Relaxed point defects in I3Cs5As2Te2Cd4 (Pmmm)

Each is one defect in a periodic cell, named by the atoms that it adds and removes. Nearby atoms may have rearranged, and its site needn't be the most stable one. Unless it was free, the lattice is the bulk crystal's, which may come from another functional.

One I vacancy (As16Cd32Cs40I23Te16, charge +1), relaxed in r2SCAN+rVV10:
127
Lattice="0 13.0236 0 -12.8097 6.5118 0 0 0 28.9614" pbc="T T T"
I -6.345 6.504 -0.001
I -0.001 6.512 -0.003
I -9.747 9.612 -0.001
I -3.057 9.928 -0.001
I -6.462 13.033 -0.002
Cs -3.199 6.517 2.243
Cs -9.609 13.024 2.242
Cs -6.403 3.259 2.259
Cs -6.403 9.772 2.261
Cs -9.476 6.513 2.359
Cs -0.001 9.622 2.399
Cs -12.807 9.92 2.4
Cs -3.329 13.025 2.358
As -12.808 6.515 4.348
Te -3.226 3.28 4.38
As -6.387 6.515 4.447
Te -9.583 9.79 4.382
Te -3.223 9.751 4.383
As -6.419 13.026 4.446
Te -9.581 16.261 4.381
As 0.001 6.514 4.466
Cd -1.6 1.472 6.054
Cd -7.997 5.039 6.112
Cd -4.802 5.044 6.136
Cd -1.61 5.042 6.128
Cd -11.209 7.983 6.054
Cd -7.998 7.989 6.119
Cd -4.802 7.985 6.134
Cd -1.61 7.986 6.134
Cd -11.198 11.552 6.132
Cd -8.004 11.555 6.13
Cd -4.81 11.551 6.118
Cd -1.597 11.557 6.053
Cd -11.198 14.498 6.129
Cd -8.006 14.495 6.134
Cd -4.81 14.501 6.113
Cd -11.209 18.068 6.054
As -9.629 6.513 7.742
As -3.178 13.026 7.742
Te 0 3.231 7.798
Te -6.404 3.257 7.84
As -3.2 6.513 7.799
Te -6.405 9.77 7.841
As -9.607 13.025 7.797
Te -12.808 16.308 7.799
Cs 0.001 0.001 9.997
Cs -3.198 3.254 9.966
Cs -6.41 6.512 10.004
Cs 0.001 6.512 9.993
Cs -9.614 9.766 9.965
Cs -3.196 9.77 9.964
Cs -6.4 13.026 10.003
Cs -9.612 16.282 9.965
I -6.406 3.256 12.233
I 0.001 3.259 12.228
I -9.608 6.511 12.223
I -3.203 6.512 12.227
I -6.406 9.768 12.233
I 0.001 9.767 12.227
I -9.609 13.023 12.227
I -3.202 13.024 12.221
Cs 0 0 14.479
Cs -3.203 3.257 14.479
Cs -6.405 6.513 14.479
Cs 0 6.512 14.479
Cs -9.606 9.768 14.479
Cs -3.203 9.767 14.479
Cs -6.405 13.024 14.479
Cs -9.607 16.279 14.479
I -6.405 3.255 16.725
I -0.001 3.257 16.732
I -9.608 6.512 16.739
I -3.201 6.511 16.735
I -6.405 9.767 16.726
I 0 9.766 16.73
I -9.609 13.024 16.735
I -3.202 13.024 16.738
Cs -3.196 3.253 18.993
Cs -6.409 6.51 18.955
Cs 0 6.508 18.966
Cs -9.614 9.765 18.995
Cs -3.196 9.769 18.993
Cs -6.4 13.022 18.955
Cs -0.001 13.022 18.962
Cs -9.612 16.281 18.993
Te -6.405 9.765 21.118
Te -6.405 16.277 21.119
Te -0.001 3.225 21.161
As -9.631 6.511 21.215
As -3.201 6.509 21.162
Te 0 9.789 21.157
As -9.609 13.021 21.161
As -3.18 13.021 21.216
Cd -7.999 5.034 22.843
Cd -4.802 5.038 22.824
Cd -1.611 5.034 22.831
Cd -7.999 7.984 22.841
Cd -4.803 7.98 22.827
Cd -1.61 7.979 22.829
Cd -11.199 11.547 22.826
Cd -4.81 11.545 22.841
Cd -8.006 11.55 22.826
Cd -11.199 14.492 22.832
Cd -8.006 14.491 22.824
Cd -4.811 14.496 22.847
Cd -1.6 1.464 22.907
Cd -11.211 7.977 22.907
Cd -1.599 11.549 22.902
Cd -11.209 18.062 22.899
As -6.388 6.509 24.511
As 0.001 6.507 24.495
As -6.421 13.02 24.512
Te -3.227 3.272 24.58
Te -3.223 9.746 24.576
Te -9.584 9.784 24.577
As 0.001 13.018 24.61
Te -9.582 16.256 24.577
Cs -9.476 6.51 26.601
Cs 0.001 9.618 26.559
Cs -12.807 9.912 26.561
Cs -3.331 13.021 26.6
Cs -6.405 3.255 26.701
Cs -3.199 6.511 26.718
Cs -6.404 9.767 26.701
Cs -9.609 13.021 26.718
I -3.054 3.087 28.956
I -9.754 16.451 28.958
